Relaxed point defects in Al4TiO8 (C2/m)

Each is one defect in a periodic cell, named by the atoms that it adds and removes. Nearby atoms may have rearranged, and its site needn't be the most stable one. Unless it was free, the lattice is the bulk crystal's, which may come from another functional.

Pt in place of one Al atom (Al31O64PtTi8, charge +1), loosely relaxed in r2SCAN:
104
Lattice="5.1459 -5.8694 -7.6846 -5.1459 -5.8694 7.6846 -6.5777 -5.8694 -7.6827" pbc="T T T"
Al -0.222 -10.236 -12.598
O -2.094 -10.17 -11.896
O -0.044 -8.801 -11.208
Pt -1.892 -11.744 -10.581
Al -1.902 -8.733 -10.528
O -3.733 -8.791 -10.114
O -3.813 -11.739 -10.016
Al -4.69 -13.248 -9.884
Al -4.692 -10.231 -9.884
Al 1.206 -8.8 -9.92
O -1.574 -10.18 -9.404
O -1.531 -7.32 -9.42
O -5.444 -16.146 -8.317
O -5.455 -13.214 -8.311
O -5.457 -10.264 -8.311
O 0.443 -8.814 -8.331
O -5.443 -7.334 -8.318
Ti -0.688 -7.332 -7.682
Ti -0.681 -10.264 -7.629
O -1.845 -11.74 -7.046
O -1.839 -8.805 -7.038
O -1.838 -5.87 -7.046
O -5.751 -14.657 -5.96
O -5.755 -11.739 -5.951
O -5.751 -8.823 -5.96
O 0.13 -10.277 -5.932
O 0.141 -7.336 -5.943
O -5.775 -5.871 -5.919
Al -2.638 -11.739 -5.468
Al -2.632 -8.809 -5.466
Al 3.185 -7.351 -5.495
Al -2.621 -5.87 -5.473
Al 3.187 -4.388 -5.495
O -3.566 -13.206 -5.272
O -3.566 -10.273 -5.272
O 2.283 -8.817 -5.252
O -3.557 -7.335 -5.28
O -3.557 -4.405 -5.28
O 2.311 -5.869 -5.208
Al -5.392 -13.198 -4.867
Al -5.391 -10.282 -4.866
Al -5.368 -7.376 -4.912
Al 0.463 -8.8 -4.838
Al 0.464 -5.871 -4.845
O -7.245 -13.193 -4.177
O -1.38 -11.739 -4.183
O -7.245 -10.285 -4.177
O -1.378 -8.805 -4.184
O -7.241 -7.441 -4.213
O -1.376 -5.869 -4.182
O -5.19 -11.739 -3.519
O 0.66 -10.275 -3.5
O -5.189 -8.807 -3.524
O 0.661 -7.342 -3.504
O -5.129 -5.869 -3.533
O 0.66 -4.398 -3.505
Al -7.036 -11.739 -2.829
Al -1.187 -10.272 -2.834
Al -7.049 -8.877 -2.844
Al -1.179 -7.337 -2.834
Al -1.18 -4.401 -2.835
O -3.008 -13.206 -2.437
O -8.868 -11.739 -2.418
O -3.009 -10.272 -2.437
O -8.879 -8.82 -2.429
O -3.003 -7.344 -2.437
O -3.004 -4.395 -2.436
Al -9.808 -13.196 -2.212
Al -3.935 -11.739 -2.235
Al -9.809 -10.284 -2.211
Al -3.94 -8.808 -2.235
Al -3.89 -5.87 -2.191
O -0.84 -11.739 -1.743
O -6.677 -10.289 -1.736
O -0.837 -8.805 -1.749
O -6.72 -7.432 -1.717
O -0.842 -5.869 -1.745
O -0.837 -2.933 -1.749
O -4.734 -5.87 -0.662
O -4.689 -11.74 -0.64
O -4.703 -8.797 -0.646
Ti -0.012 -11.741 -0.015
Ti -5.834 -10.278 0.002
Ti -0.031 -8.8 -0.01
Ti -0.019 -5.871 0.002
Ti -0.032 -2.938 -0.01
Ti -5.826 -7.346 0.056
O -1.17 -10.274 0.631
O -6.984 -8.806 0.647
O -1.172 -7.337 0.639
O -1.171 -4.403 0.639
O -1.172 -1.467 0.63
O -5.004 -10.274 1.742
O -5.016 -7.332 1.753
Al -7.779 -8.8 2.219
Al -1.929 -7.329 2.227
Al -1.929 -4.41 2.226
O -2.863 -8.792 2.433
O -2.861 -5.87 2.44
Al -4.683 -8.81 2.846
Al -4.676 -5.87 2.865
O -6.524 -8.804 3.5
O -4.485 -7.334 4.184
Al -6.333 -7.335 4.851

Pt in place of one Al atom (Al31O64PtTi8, charge +3, atomic moments summing to 1.8 μB), loosely relaxed in r2SCAN:
104
Lattice="5.1459 -5.8694 -7.6846 -5.1459 -5.8694 7.6846 -6.5777 -5.8694 -7.6827" pbc="T T T"
Al -0.214 -10.218 -12.641
O -2.114 -10.199 -11.861
O -0.061 -8.808 -11.241
Pt -1.808 -11.773 -10.575
Al -1.908 -8.739 -10.562
O -3.748 -11.738 -10.008
O -3.712 -8.803 -10.036
Al 1.195 -8.829 -9.975
Al -4.673 -13.241 -9.909
Al -4.683 -10.243 -9.858
O -1.506 -10.209 -9.426
O -1.503 -7.332 -9.433
O -5.53 -13.163 -8.373
O 0.491 -8.825 -8.351
O -5.511 -16.156 -8.301
O -5.544 -10.298 -8.339
O -5.524 -7.339 -8.285
Ti -0.725 -7.336 -7.754
Ti -6.565 -11.739 -7.616
Ti -0.527 -10.28 -7.577
O -1.75 -11.73 -7.07
O -1.743 -8.796 -7.018
O -1.765 -5.921 -6.996
Al 2.36 -7.339 -6.103
O -5.793 -14.638 -5.98
O -5.829 -8.841 -5.976
O 0.465 -7.344 -6.023
O -5.792 -11.736 -5.941
O 0.175 -10.281 -5.891
O -5.817 -5.865 -5.946
Al -2.615 -11.735 -5.507
Al -2.646 -8.807 -5.5
Al -2.652 -5.881 -5.456
Al 3.195 -4.413 -5.472
O -3.566 -13.196 -5.324
O -3.573 -10.278 -5.332
O -3.593 -7.35 -5.321
O -3.557 -4.392 -5.33
O 2.28 -8.832 -5.202
O 2.278 -5.843 -5.202
Al -5.422 -7.388 -4.952
Al -5.388 -13.205 -4.863
Al -5.391 -10.267 -4.857
Al 0.483 -8.834 -4.765
Al 0.461 -5.825 -4.812
O -7.249 -13.194 -4.16
O -1.368 -11.735 -4.202
O -1.358 -8.784 -4.235
O -1.353 -5.893 -4.212
O -7.239 -10.294 -4.143
O -7.203 -7.42 -4.09
O -5.228 -5.857 -3.658
O -5.193 -11.743 -3.537
O 0.662 -10.275 -3.457
O -5.196 -8.814 -3.545
O 0.635 -7.318 -3.486
O 0.643 -4.423 -3.459
Al -1.196 -7.375 -2.891
Al -1.195 -4.357 -2.889
Al -7.042 -11.725 -2.838
Al -1.21 -10.281 -2.842
Al -7.058 -8.877 -2.846
O -3.028 -13.219 -2.48
O -3.027 -10.255 -2.491
O -3 -7.353 -2.455
O -2.999 -4.39 -2.469
O -8.861 -11.751 -2.352
O -8.865 -8.822 -2.357
Al -3.928 -11.736 -2.265
Al -3.953 -8.78 -2.27
Al -9.804 -10.289 -2.157
Al -9.816 -13.206 -2.15
O -0.893 -11.738 -1.753
O -0.863 -8.809 -1.77
O -0.866 -2.937 -1.764
O -6.654 -10.288 -1.716
O -6.636 -7.395 -1.707
O -1.161 -5.868 -1.678
Al -3.035 -5.868 -1.535
O -4.651 -11.745 -0.645
O -4.662 -8.788 -0.649
O -4.501 -5.857 -0.54
Ti -0.096 -11.738 -0.031
Ti -5.786 -10.278 0.001
Ti -0.105 -8.801 -0.024
Ti -0.155 -2.922 0
Ti -5.706 -7.352 0.124
O -1.375 -1.474 0.535
O -1.226 -10.26 0.621
O -6.921 -8.767 0.634
O -1.235 -7.327 0.633
O -1.254 -4.421 0.629
O -4.997 -10.251 1.753
O -4.95 -7.327 1.794
Al -7.768 -8.79 2.182
Al -1.939 -7.331 2.253
Al -1.908 -4.385 2.27
O -2.844 -8.808 2.496
O -2.84 -5.857 2.491
Al -4.657 -8.808 2.878
Al -4.638 -5.874 2.931
O -6.515 -8.797 3.476
O -4.479 -7.342 4.224
Al -6.354 -7.337 4.838

Pt in place of one Al atom (Al31O64PtTi8, charge -1), loosely relaxed in r2SCAN:
104
Lattice="5.1459 -5.8694 -7.6846 -5.1459 -5.8694 7.6846 -6.5777 -5.8694 -7.6827" pbc="T T T"
Al -0.238 -10.243 -12.582
O -2.092 -10.137 -11.891
O -0.035 -8.788 -11.201
Pt -1.903 -11.723 -10.568
Al -1.905 -8.718 -10.53
O -3.744 -8.782 -10.131
O -3.832 -11.736 -10.002
Al -4.693 -13.245 -9.887
Al -4.694 -10.229 -9.888
Al 1.209 -8.795 -9.902
O -1.541 -7.297 -9.432
O -1.559 -10.062 -9.344
O -5.432 -16.145 -8.327
O -5.449 -13.222 -8.32
O -5.452 -10.265 -8.326
O 0.506 -8.782 -8.3
O -5.434 -7.327 -8.334
Ti -0.712 -10.249 -7.677
Ti -0.695 -7.341 -7.689
O -1.879 -11.749 -7.064
O -1.853 -8.77 -6.998
O -1.863 -5.865 -7.041
O -5.735 -14.658 -5.954
O -5.734 -11.745 -5.953
O -5.7 -8.839 -5.989
O 0.108 -10.267 -5.92
O 0.144 -7.318 -5.935
O -5.782 -5.869 -5.919
Al -2.631 -11.743 -5.482
Al -2.645 -8.803 -5.451
Al 3.185 -7.367 -5.498
Al -2.633 -5.871 -5.476
Al 3.193 -4.39 -5.478
O -3.562 -13.207 -5.269
O -3.556 -10.28 -5.262
O 2.261 -8.823 -5.255
O -3.572 -7.331 -5.265
O -3.568 -4.406 -5.273
O 2.32 -5.875 -5.189
Al -5.388 -13.2 -4.868
Al -5.385 -10.286 -4.878
Al 0.446 -8.803 -4.859
Al -5.398 -7.381 -4.914
Al 0.464 -5.868 -4.846
O -7.229 -7.548 -4.285
O -7.246 -13.185 -4.184
O -1.387 -11.742 -4.187
O -7.244 -10.309 -4.195
O -1.387 -8.795 -4.173
O -1.385 -5.866 -4.185
O -5.185 -11.74 -3.525
O 0.649 -10.275 -3.494
O -5.178 -8.826 -3.533
O 0.65 -7.341 -3.501
O -5.115 -5.874 -3.547
O 0.655 -4.397 -3.509
Al -7.055 -8.873 -2.88
Al -7.039 -11.729 -2.838
Al -1.185 -10.271 -2.832
Al -1.183 -7.338 -2.83
Al -1.183 -4.4 -2.836
O -3.006 -13.204 -2.452
O -8.875 -11.736 -2.438
O -3.008 -10.274 -2.448
O -8.887 -8.82 -2.45
O -3.009 -7.347 -2.442
O -3.009 -4.393 -2.445
Al -9.818 -13.189 -2.221
Al -3.934 -11.74 -2.237
Al -9.815 -10.281 -2.215
Al -3.942 -8.813 -2.236
Al -3.898 -5.87 -2.205
O -0.854 -11.739 -1.751
O -6.688 -10.282 -1.756
O -0.859 -5.869 -1.751
O -0.846 -2.934 -1.762
O -0.852 -8.806 -1.748
O -6.713 -7.467 -1.73
O -4.677 -11.733 -0.653
O -4.694 -8.811 -0.657
O -4.735 -5.877 -0.681
Ti -0.026 -11.74 -0.011
Ti -5.843 -10.282 -0.002
Ti -0.031 -8.807 -0.004
Ti -5.849 -7.345 0.029
Ti -0.019 -5.87 -0.001
Ti -0.028 -2.935 -0.008
O -1.192 -10.272 0.643
O -7.016 -8.822 0.642
O -1.186 -7.336 0.649
O -1.184 -4.403 0.649
O -1.197 -1.47 0.623
O -4.998 -10.276 1.743
O -5.023 -7.332 1.75
Al -7.786 -8.806 2.21
Al -1.936 -7.331 2.224
Al -1.942 -4.408 2.221
O -2.868 -8.793 2.441
O -2.869 -5.872 2.444
Al -4.692 -8.804 2.827
Al -4.693 -5.86 2.835
O -6.53 -8.809 3.491
O -4.495 -7.332 4.176
Al -6.332 -7.335 4.846

Pt in place of one Al atom (Al31O64PtTi8, charge +2, atomic moments summing to 0.9 μB), loosely relaxed in r2SCAN:
104
Lattice="5.1459 -5.8694 -7.6846 -5.1459 -5.8694 7.6846 -6.5777 -5.8694 -7.6827" pbc="T T T"
Al -0.218 -10.236 -12.62
O -2.106 -10.19 -11.885
O -0.056 -8.824 -11.208
Pt -1.878 -11.738 -10.572
Al -1.911 -8.712 -10.56
O -3.724 -8.806 -10.102
O -3.802 -11.744 -10.021
Al -4.702 -13.253 -9.881
Al -4.705 -10.236 -9.883
Al 1.213 -8.805 -9.933
O -1.588 -10.198 -9.434
O -1.529 -7.331 -9.425
O 0.422 -8.845 -8.355
O -5.445 -16.148 -8.311
O -5.458 -13.216 -8.31
O -5.46 -10.268 -8.31
O -5.444 -7.34 -8.312
Ti -0.694 -7.326 -7.687
Ti -0.638 -10.264 -7.56
O -1.838 -5.874 -7.054
O -1.831 -11.74 -7.04
O -1.833 -8.827 -7.045
O -5.763 -14.658 -5.958
O -5.763 -11.741 -5.958
O -5.766 -8.825 -5.956
O 0.144 -7.348 -5.954
O 0.155 -10.284 -5.912
O -5.783 -5.875 -5.914
Al -2.642 -11.742 -5.462
Al -2.631 -8.814 -5.468
Al 3.179 -7.349 -5.506
Al -2.62 -5.873 -5.479
Al 3.178 -4.395 -5.507
O -3.569 -13.211 -5.272
O -3.569 -10.274 -5.272
O -3.555 -7.339 -5.286
O -3.556 -4.407 -5.286
O 2.288 -8.818 -5.241
O 2.306 -5.872 -5.207
Al -5.396 -13.195 -4.882
Al -5.396 -10.289 -4.879
Al -5.361 -7.381 -4.934
Al 0.461 -5.874 -4.855
Al 0.473 -8.791 -4.817
O -7.247 -13.192 -4.184
O -1.372 -11.742 -4.185
O -7.246 -10.289 -4.18
O -1.371 -8.812 -4.191
O -7.253 -7.418 -4.193
O -1.372 -5.874 -4.193
O -5.194 -11.743 -3.523
O 0.669 -10.274 -3.49
O -5.202 -8.79 -3.523
O 0.663 -7.341 -3.508
O -5.137 -5.872 -3.519
O 0.662 -4.405 -3.51
Al -7.055 -8.899 -2.864
Al -7.036 -11.742 -2.833
Al -1.187 -10.274 -2.832
Al -1.178 -7.339 -2.841
Al -1.178 -4.407 -2.842
O -3.001 -4.398 -2.452
O -3.011 -13.21 -2.444
O -8.861 -11.744 -2.411
O -3.011 -10.274 -2.444
O -8.871 -8.815 -2.418
O -3 -7.349 -2.45
Al -9.8 -13.201 -2.198
Al -3.935 -11.743 -2.242
Al -9.8 -10.287 -2.197
Al -3.935 -8.811 -2.247
Al -3.868 -5.874 -2.187
O -0.838 -8.806 -1.753
O -0.846 -5.873 -1.753
O -0.839 -2.94 -1.754
O -0.841 -11.743 -1.745
O -6.674 -10.288 -1.739
O -6.734 -7.418 -1.743
O -4.72 -8.775 -0.666
O -4.753 -5.869 -0.68
O -4.693 -11.744 -0.646
Ti -0.016 -11.744 -0.023
Ti -5.835 -10.283 -0.003
Ti -0.043 -8.803 -0.017
Ti -0.029 -5.874 -0.004
Ti -0.045 -2.942 -0.017
Ti -5.794 -7.349 0.112
O -1.174 -10.278 0.626
O -6.979 -8.791 0.64
O -1.182 -7.341 0.631
O -1.181 -4.405 0.632
O -1.176 -1.469 0.627
O -5.002 -10.27 1.73
O -4.995 -7.329 1.767
Al -7.778 -8.802 2.216
Al -1.931 -7.332 2.219
Al -1.929 -4.413 2.222
O -2.86 -8.796 2.441
O -2.859 -5.872 2.446
Al -4.676 -8.822 2.861
Al -4.658 -5.874 2.907
O -6.518 -8.804 3.493
O -4.477 -7.343 4.194
Al -6.333 -7.34 4.852

Pt in place of one Al atom (Al31O64PtTi8, atomic moments summing to 0.9 μB), loosely relaxed in r2SCAN:
104
Lattice="5.1459 -5.8694 -7.6846 -5.1459 -5.8694 7.6846 -6.5777 -5.8694 -7.6827" pbc="T T T"
Al -0.283 -10.224 -12.453
O -2.108 -10.288 -11.856
O -0.044 -8.802 -11.174
Al -1.9 -11.739 -10.478
Al -1.892 -8.786 -10.481
O -3.724 -11.739 -10.076
O -3.713 -8.788 -10.086
Al -4.639 -13.217 -9.89
Al -4.639 -10.26 -9.89
Al 1.226 -8.808 -9.894
O -1.555 -10.263 -9.418
O -1.517 -7.335 -9.431
O -5.384 -16.188 -8.28
O -5.4 -13.23 -8.293
O -5.401 -10.247 -8.293
O 0.449 -8.817 -8.323
O -5.384 -7.29 -8.28
Ti -6.564 -14.642 -7.677
Ti -6.571 -11.736 -7.67
Ti -0.685 -10.286 -7.686
Ti -6.564 -8.832 -7.678
Ti -0.699 -7.347 -7.661
O -1.862 -5.869 -7.195
O -1.846 -11.739 -7.043
O -1.851 -8.8 -7.05
Pt -3.807 -5.869 -6.703
O -5.685 -5.869 -5.956
O -5.81 -14.67 -5.919
O -5.724 -11.739 -5.926
O 0.131 -10.269 -5.938
O -5.811 -8.807 -5.919
O 0.132 -7.345 -5.941
Al -2.645 -11.738 -5.472
Al -2.615 -8.753 -5.466
Al 3.189 -7.33 -5.437
Al 3.19 -4.407 -5.436
O -3.552 -13.229 -5.262
O -3.553 -10.248 -5.261
O 2.304 -8.817 -5.252
O -3.673 -7.387 -5.302
O -3.672 -4.351 -5.302
O 2.262 -5.868 -5.233
Al -5.379 -13.202 -4.844
Al -5.38 -10.276 -4.844
Al 0.478 -8.8 -4.845
Al -5.43 -7.384 -4.769
Al 0.383 -5.868 -4.84
O -7.234 -13.2 -4.16
O -1.385 -11.738 -4.183
O -7.234 -10.277 -4.16
O -1.372 -8.808 -4.174
O -7.254 -7.32 -4.172
O -1.256 -5.869 -4.047
O -5.171 -11.739 -3.503
O 0.667 -10.289 -3.498
O -5.19 -8.805 -3.49
O 0.712 -7.4 -3.489
O -5.22 -5.869 -3.502
O 0.712 -4.339 -3.488
Al -1.189 -10.242 -2.877
Al -1.162 -7.291 -2.867
Al -1.163 -4.448 -2.867
Al -7.019 -11.738 -2.815
Al -7.038 -8.822 -2.797
O -2.998 -13.206 -2.419
O -8.859 -11.739 -2.401
O -2.998 -10.273 -2.419
O -8.859 -8.82 -2.401
O -2.987 -7.347 -2.423
O -2.987 -4.393 -2.423
Al -3.906 -5.87 -2.277
Al -9.804 -13.201 -2.218
Al -3.93 -11.74 -2.209
Al -9.804 -10.276 -2.217
Al -3.92 -8.801 -2.209
O -0.852 -11.739 -1.772
O -6.662 -10.271 -1.746
O -0.806 -8.82 -1.73
O -6.701 -7.344 -1.734
O -0.792 -5.87 -1.668
O -0.807 -2.919 -1.73
O -4.704 -5.868 -0.681
O -4.673 -11.739 -0.617
O -4.697 -8.792 -0.638
Ti -0.179 -11.737 -0.077
Ti -5.836 -10.288 0.021
Ti -5.841 -7.349 0.002
O -6.997 -8.807 0.635
O -1.141 -7.336 0.648
O -1.141 -4.402 0.648
O -1.168 -10.304 0.66
O -1.167 -1.435 0.66
O -5.014 -10.259 1.744
O -5.014 -7.337 1.747
Al -7.76 -8.855 2.219
Al -1.904 -7.333 2.238
Al -1.904 -4.404 2.238
O -2.841 -8.79 2.433
O -2.838 -5.869 2.438
Al -4.667 -8.808 2.84
Al -4.676 -5.869 2.826
O -6.517 -8.799 3.51
O -4.479 -7.319 4.186
Al -6.336 -7.366 4.807
